Relaxed structures from a DFT study of these cases:
- pseudomorphic Os on Ti(0001)
- Os (P63/mmc)

They can include metastable forms and reference structures, such as a clean host or a free molecule. Learned potentials proposed many of the starting structures, and made any amorphous part.

Whole layers (OsTi8, net moment 1.2 μB), relaxed in r2SCAN+rVV10 with the first 2 atoms held:
9
Lattice="2.928 0 0 1.464 2.5357 0 0 0 38.2" pbc="T T F"
Ti 0 0 2
Ti 2.928 1.691 4.313
Ti 2.928 0.001 6.687
Ti 2.928 1.691 8.984
Ti 2.928 0.001 11.307
Ti 2.928 1.691 13.625
Ti 2.928 0.001 15.904
Ti 2.928 1.692 18.375
Os 2.928 0.001 20.14

Whole layers (OsTi8, net moment 0.9 μB), relaxed in r2SCAN+rVV10 with the first 2 atoms held:
9
Lattice="2.928 0 0 1.464 2.5357 0 0 0 38.2" pbc="T T F"
Ti 0 0 2
Ti 2.928 1.691 4.313
Ti 2.928 0.001 6.684
Ti 2.928 1.692 8.987
Ti 2.928 0.002 11.306
Ti 2.928 1.692 13.626
Ti 2.928 0.001 15.918
Ti 2.928 1.691 18.357
Os 1.464 0.846 20.156

Whole layers (OsTi8, net moment 1.3 μB), relaxed in r2SCAN+rVV10 with the first 2 atoms held:
9
Lattice="2.928 0 0 1.464 2.5357 0 0 0 38.2" pbc="T T F"
Ti 0 0 2
Ti 2.928 1.691 4.313
Ti 1.47 2.529 6.685
Ti 2.936 1.681 8.986
Ti 1.474 2.524 11.301
Ti 2.928 1.683 13.635
Ti 1.463 2.528 15.896
Ti 3.261 1.488 18.35
Os 2.454 0.262 20.203

Whole layers (OsTi8, net moment 0.7 μB), relaxed in PBEsol with the first 2 atoms held:
9
Lattice="2.9011 0 0 1.4506 2.5124 0 0 0 37.8489" pbc="T T F"
Ti 0 0 1.982
Ti 2.901 1.675 4.273
Ti 1.452 2.51 6.598
Ti 2.898 1.673 8.887
Ti 4.349 2.51 11.184
Ti 2.885 1.681 13.487
Ti 2.886 0.005 15.742
Ti 3.254 1.469 18.162
Os 2.462 0.252 20.027

Whole layers (OsTi8, net moment 0.6 μB), relaxed in rev-vdW-DF2 with the first 2 atoms held:
9
Lattice="2.9159 0 0 1.458 2.5253 0 0 0 38.0422" pbc="T T F"
Ti 0 0 1.992
Ti 2.916 1.683 4.295
Ti 1.459 2.523 6.633
Ti 2.914 1.683 8.933
Ti 4.372 2.524 11.244
Ti 2.901 1.69 13.557
Ti 2.904 0.005 15.827
Ti 3.244 1.492 18.255
Os 2.439 0.273 20.134

Whole layers (OsTi8, net moment 1.1 μB), relaxed in RPBE with the first 2 atoms held:
9
Lattice="2.9669 0 0 1.4835 2.5694 0 0 0 38.7077" pbc="T T F"
Ti 0 0 2.027
Ti 2.967 1.713 4.37
Ti 1.485 2.568 6.754
Ti 2.967 1.712 9.093
Ti 1.484 2.569 11.442
Ti 2.956 1.719 13.808
Ti 2.955 0.006 16.105
Ti 3.277 1.533 18.604
Os 2.458 0.292 20.477

Whole layers (Os2Ti8, net moment 1.3 μB), relaxed in r2SCAN+rVV10 with the first 2 atoms held:
10
Lattice="2.928 0 0 1.464 2.5357 0 0 0 38.2" pbc="T T F"
Ti 0 0 2
Ti 2.928 1.691 4.313
Ti 0 0.001 6.683
Ti 2.928 1.691 8.985
Ti 2.928 0.002 11.302
Ti 2.928 1.69 13.614
Ti 1.464 2.524 15.93
Ti 2.928 1.778 18.261
Os 1.464 1.537 20.372
Os 2.928 2.397 22.345

Whole layers (Os2Ti8, net moment 1.3 μB), relaxed in r2SCAN+rVV10 with the first 2 atoms held:
10
Lattice="2.928 0 0 1.464 2.5357 0 0 0 38.2" pbc="T T F"
Ti 0 0 2
Ti 2.928 1.691 4.313
Ti 1.464 2.533 6.683
Ti 2.928 1.684 8.984
Ti 1.464 2.526 11.301
Ti 2.928 1.679 13.614
Ti 1.464 2.513 15.922
Ti 2.928 1.744 18.251
Os 1.464 1.867 20.357
Os 2.928 1.003 22.333

Whole layers (Os2Ti8, net moment 1.3 μB), relaxed in r2SCAN+rVV10 with the first 2 atoms held:
10
Lattice="2.928 0 0 1.464 2.5357 0 0 0 38.2" pbc="T T F"
Ti 0 0 2
Ti 2.928 1.691 4.313
Ti 1.464 2.529 6.683
Ti 2.927 1.679 8.984
Ti 1.465 2.52 11.302
Ti 2.925 1.673 13.613
Ti 4.377 2.522 15.928
Ti 3.009 1.618 18.259
Os 2.072 0.467 20.368
Os 3.55 1.304 22.341

Whole layers (Os2Ti8, net moment 1.3 μB), relaxed in r2SCAN+rVV10 with the first 2 atoms held:
10
Lattice="2.928 0 0 1.464 2.5357 0 0 0 38.2" pbc="T T F"
Ti 0 0 2
Ti 2.928 1.691 4.313
Ti 2.928 0.001 6.684
Ti 2.927 1.692 8.985
Ti 2.926 0.003 11.302
Ti 2.926 1.694 13.616
Ti 2.919 0.008 15.924
Ti 2.988 1.659 18.253
Os 2.363 0.33 20.359
Os 2.347 2.03 22.334

Whole layers (Os2Ti8, net moment 0.7 μB), relaxed in PBEsol with the first 2 atoms held:
10
Lattice="2.9011 0 0 1.4506 2.5124 0 0 0 37.8489" pbc="T T F"
Ti 0 0 1.982
Ti 2.901 1.675 4.273
Ti 2.901 0.002 6.597
Ti 2.901 1.676 8.888
Ti 2.901 0.004 11.185
Ti 2.901 1.673 13.475
Ti 1.451 2.49 15.775
Ti 2.901 1.794 18.08
Os 1.451 1.557 20.207
Os 2.901 2.404 22.187

Whole layers (Os2Ti8, net moment 0.6 μB), relaxed in rev-vdW-DF2 with the first 2 atoms held:
10
Lattice="2.9159 0 0 1.458 2.5253 0 0 0 38.0422" pbc="T T F"
Ti 0 0 1.992
Ti 2.916 1.683 4.295
Ti 2.916 0.002 6.632
Ti 2.916 1.685 8.937
Ti 2.916 0.005 11.246
Ti 2.916 1.682 13.548
Ti 1.458 2.505 15.863
Ti 2.916 1.801 18.178
Os 1.458 1.553 20.314
Os 2.916 2.405 22.311

Whole layers (Os2Ti8, net moment 1.1 μB), relaxed in RPBE with the first 2 atoms held:
10
Lattice="2.9669 0 0 1.4835 2.5694 0 0 0 38.7077" pbc="T T F"
Ti 0 0 2.027
Ti 2.967 1.713 4.37
Ti 1.483 2.569 6.751
Ti 2.967 1.71 9.091
Ti 1.483 2.567 11.442
Ti 2.967 1.704 13.787
Ti 1.483 2.548 16.139
Ti 2.967 1.806 18.506
Os 1.483 1.56 20.647
Os 2.967 2.432 22.638

Whole layers (Os3Ti8, net moment 1.3 μB), relaxed in r2SCAN+rVV10 with the first 2 atoms held:
11
Lattice="2.928 0 0 1.464 2.5357 0 0 0 38.2" pbc="T T F"
Ti 0 0 2
Ti 2.928 1.691 4.313
Ti 0 0 6.683
Ti 2.928 1.69 8.984
Ti 0 0 11.306
Ti 2.928 1.683 13.612
Ti 1.464 2.521 15.926
Ti 2.928 1.817 18.284
Os 1.464 1.689 20.311
Os 1.464 0.045 22.491
Os 2.928 0.849 24.468

Whole layers (Os3Ti8, net moment 1.3 μB), relaxed in r2SCAN+rVV10 with the first 2 atoms held:
11
Lattice="2.928 0 0 1.464 2.5357 0 0 0 38.2" pbc="T T F"
Ti 0 0 2
Ti 2.928 1.691 4.313
Ti 2.928 0.001 6.683
Ti 2.928 1.692 8.984
Ti 2.928 0.002 11.307
Ti 2.928 1.688 13.606
Ti 1.464 2.535 15.948
Ti 2.928 1.724 18.257
Os 1.464 1.641 20.395
Os 2.928 2.492 22.47
Os 1.464 1.632 24.428

Whole layers (Os3Ti8, net moment 0.7 μB), relaxed in PBEsol with the first 2 atoms held:
11
Lattice="2.9011 0 0 1.4506 2.5124 0 0 0 37.8489" pbc="T T F"
Ti 0 0 1.982
Ti 2.901 1.675 4.273
Ti 2.901 0.001 6.596
Ti 2.901 1.677 8.888
Ti 2.901 0.004 11.186
Ti 2.901 1.674 13.47
Ti 0 0.001 15.789
Ti 2.901 1.732 18.078
Os 1.451 1.642 20.231
Os 2.901 2.481 22.312
Os 1.451 1.632 24.282

Whole layers (Os3Ti8, net moment 0.6 μB), relaxed in rev-vdW-DF2 with the first 2 atoms held:
11
Lattice="2.9159 0 0 1.458 2.5253 0 0 0 38.0422" pbc="T T F"
Ti 0 0 1.992
Ti 2.916 1.683 4.295
Ti 1.458 2.522 6.63
Ti 2.916 1.677 8.934
Ti 1.458 2.518 11.243
Ti 2.916 1.669 13.539
Ti 1.458 2.511 15.87
Ti 2.916 1.721 18.169
Os 1.458 1.624 20.332
Os 2.916 2.467 22.431
Os 1.458 1.613 24.415

Whole layers (Os3Ti8, net moment 1.1 μB), relaxed in RPBE with the first 2 atoms held:
11
Lattice="2.9669 0 0 1.4835 2.5694 0 0 0 38.7077" pbc="T T F"
Ti 0 0 2.027
Ti 2.967 1.713 4.37
Ti 0 0 6.752
Ti 2.967 1.714 9.093
Ti 2.967 0.002 11.449
Ti 2.967 1.712 13.785
Ti 2.967 0.003 16.159
Ti 2.967 1.756 18.506
Os 1.483 1.67 20.674
Os 2.967 2.533 22.772
Os 1.483 1.664 24.749

Whole layers (OsTi8, net moment 0.2 μB), relaxed in r2SCAN+rVV10 with the first 2 atoms held:
9
Lattice="2.928 0 0 1.464 2.5357 0 0 0 38.2" pbc="T T F"
Ti 0 0 2
Ti 2.928 1.691 4.313
Ti 2.928 0.001 6.677
Ti 2.928 1.692 8.992
Ti 2.928 0.002 11.287
Ti 2.928 1.693 13.636
Ti 2.928 0.003 15.933
Os 2.928 1.694 18
Ti 2.928 0.004 19.974

Whole layers (OsTi8, net moment 3.4 μB), relaxed in r2SCAN+rVV10 with the first 2 atoms held:
9
Lattice="2.928 0 0 1.464 2.5357 0 0 0 38.2" pbc="T T F"
Ti 0 0 2
Ti 2.928 1.691 4.313
Ti 1.464 2.535 6.676
Ti 2.928 1.689 8.99
Ti 1.464 2.534 11.287
Ti 2.928 1.688 13.634
Ti 1.464 2.532 15.932
Os 2.928 1.686 17.975
Ti 1.464 0.84 19.959

Whole layers (OsTi8, net moment 0.8 μB), relaxed in PBEsol with the first 2 atoms held:
9
Lattice="2.9011 0 0 1.4506 2.5124 0 0 0 37.8489" pbc="T T F"
Ti 0 0 1.982
Ti 2.901 1.675 4.273
Ti 1.451 2.512 6.594
Ti 2.901 1.674 8.893
Ti 1.451 2.511 11.171
Ti 2.901 1.673 13.498
Ti 1.451 2.51 15.777
Os 2.901 1.672 17.832
Ti 1.451 0.833 19.806

Whole layers (OsTi8, net moment 2 μB), relaxed in rev-vdW-DF2 with the first 2 atoms held:
9
Lattice="2.9159 0 0 1.458 2.5253 0 0 0 38.0422" pbc="T T F"
Ti 0 0 1.992
Ti 2.916 1.683 4.295
Ti 0 0 6.63
Ti 2.916 1.683 8.942
Ti 1.458 2.525 11.231
Ti 2.916 1.683 13.576
Ti 1.458 2.525 15.86
Os 2.916 1.682 17.928
Ti 1.458 0.84 19.92

Whole layers (OsTi8, net moment 0.6 μB), relaxed in rev-vdW-DF2 with the first 2 atoms held:
9
Lattice="2.9159 0 0 1.458 2.5253 0 0 0 38.0422" pbc="T T F"
Ti 0 0 1.992
Ti 2.916 1.683 4.295
Ti 1.458 2.524 6.631
Ti 2.914 1.684 8.941
Ti 1.458 2.525 11.234
Ti 2.929 1.677 13.576
Ti 2.869 0.06 15.849
Os 1.042 1.186 17.998
Ti 2.474 1.083 20.008

Whole layers (OsTi8, net moment 0.8 μB), relaxed in RPBE with the first 2 atoms held:
9
Lattice="2.9669 0 0 1.4835 2.5694 0 0 0 38.7077" pbc="T T F"
Ti 0 0 2.027
Ti 2.967 1.713 4.37
Ti 1.483 2.566 6.748
Ti 2.967 1.707 9.099
Ti 1.483 2.561 11.432
Ti 2.967 1.702 13.812
Ti 1.483 2.557 16.15
Os 2.967 1.699 18.226
Ti 1.483 0.841 20.221

Whole layers (OsTi8, net moment 0.5 μB), relaxed in r2SCAN+rVV10 with the first 2 atoms held:
9
Lattice="2.928 0 0 1.464 2.5357 0 0 0 38.2" pbc="T T F"
Ti 0 0 2
Ti 2.928 1.691 4.313
Ti 0 0 6.678
Ti 2.928 1.692 8.991
Ti 0.001 0.001 11.286
Ti 2.941 1.689 13.64
Ti 2.877 0.047 15.923
Os 0.9 1.219 18.052
Ti 2.35 1.154 20.051

Whole layers (OsTi8, net moment 0.5 μB), relaxed in r2SCAN+rVV10 with the first 2 atoms held:
9
Lattice="2.928 0 0 1.464 2.5357 0 0 0 38.2" pbc="T T F"
Ti 0 0 2
Ti 2.928 1.691 4.313
Ti 0.001 0.001 6.68
Ti 2.93 1.69 8.992
Ti 0.003 0.001 11.294
Ti 2.933 1.694 13.636
Ti 1.47 2.463 15.947
Os 1.47 0.023 18.061
Ti 2.934 0.076 20.048

Whole layers (OsTi8, net moment 0.7 μB), relaxed in PBEsol with the first 2 atoms held:
9
Lattice="2.9011 0 0 1.4506 2.5124 0 0 0 37.8489" pbc="T T F"
Ti 0 0 1.982
Ti 2.901 1.675 4.273
Ti 1.45 2.509 6.595
Ti 2.9 1.669 8.892
Ti 1.45 2.504 11.176
Ti 2.9 1.674 13.492
Ti 1.45 2.427 15.778
Os 1.45 0.017 17.901
Ti 2.9 0.062 19.89

Whole layers (OsTi8, net moment 0.6 μB), relaxed in rev-vdW-DF2 with the first 2 atoms held:
9
Lattice="2.9159 0 0 1.458 2.5253 0 0 0 38.0422" pbc="T T F"
Ti 0 0 1.992
Ti 2.916 1.683 4.295
Ti 1.458 2.525 6.631
Ti 2.916 1.683 8.94
Ti 1.458 2.523 11.236
Ti 2.916 1.689 13.567
Ti 1.458 2.453 15.861
Os 1.458 0.04 17.999
Ti 2.916 0.089 20.003

Whole layers (OsTi8, net moment 0.7 μB), relaxed in RPBE with the first 2 atoms held:
9
Lattice="2.9669 0 0 1.4835 2.5694 0 0 0 38.7077" pbc="T T F"
Ti 0 0 2.027
Ti 2.967 1.713 4.37
Ti 0 0 6.749
Ti 2.967 1.712 9.099
Ti 1.484 2.569 11.434
Ti 2.967 1.714 13.812
Ti 1.484 2.508 16.147
Os 1.484 0.049 18.302
Ti 2.968 0.099 20.308
